Relaxed surfaces of Sc3S14Li3Mo4 (P1)

Miller indices refer to the conventional cell with roughly a = 6.4 Å, b = 6.4 Å, c = 12.7 Å, alpha = 90.0°, beta = 90.0°, gamma = 120.0°. A slab's termination, or an adsorbate's site, needn't be the most stable one. Unless it was free, the lattice is the bulk crystal's, which may come from another functional.

A (001) slab (3 Li, 4 Mo, 14 S and 3 Sc atoms), relaxed in r2SCAN with the first 5 atoms held:
24
Lattice="6.4051 0 0 -3.2016 5.5467 0 0 0 25.5976" pbc="T T F"
S 2.792 0.207 11.386
S -0.413 2.028 11.383
S 2.768 3.891 11.386
Li 4.922 0.196 12.39
Li 1.708 2.044 12.396
Li -0.417 2.038 7.396
S 4.928 0.209 8.468
S 1.696 2.042 8.469
S -1.477 3.875 8.465
Sc 0.657 0.176 9.856
Sc 3.843 2.048 9.854
Sc 0.647 3.902 9.854
S 4.985 0.149 15.045
S 1.778 0.151 15.044
S 0.189 2.925 15.044
S 3.387 2.917 15.043
Mo 1.785 1.998 16.596
Mo 4.99 2.001 16.586
Mo 0.178 4.772 16.587
Mo 3.387 4.767 16.586
S 1.781 0.146 18.136
S 4.986 0.149 18.127
S 0.182 2.925 18.135
S 3.39 2.922 18.136

A (001) slab (3 Li, 4 Mo, 14 S and 3 Sc atoms), relaxed in r2SCAN with the first 4 atoms held:
24
Lattice="6.4051 0 0 -3.2016 5.5467 0 0 0 25.4938" pbc="T T F"
Li -0.416 2.038 13.098
S 4.927 0.207 14.117
S 1.7 2.042 14.118
S -1.479 3.877 14.115
S -0.365 2.038 7.433
S 2.839 2.037 7.423
S -1.966 4.814 7.423
S 1.234 4.81 7.423
Mo 1.243 1.112 8.973
Mo 4.433 1.108 8.972
Mo -0.368 3.895 8.973
Mo 2.837 3.887 8.97
S -0.366 2.038 10.512
S 2.841 2.039 10.522
S -1.969 4.815 10.521
S 1.235 4.808 10.52
Sc 0.659 0.174 15.497
Sc 3.843 2.051 15.496
Sc 0.645 3.903 15.496
S 2.789 0.203 17.044
S -0.414 2.033 17.042
S 2.773 3.892 17.045
Li 4.922 0.2 17.953
Li 1.709 2.042 17.953
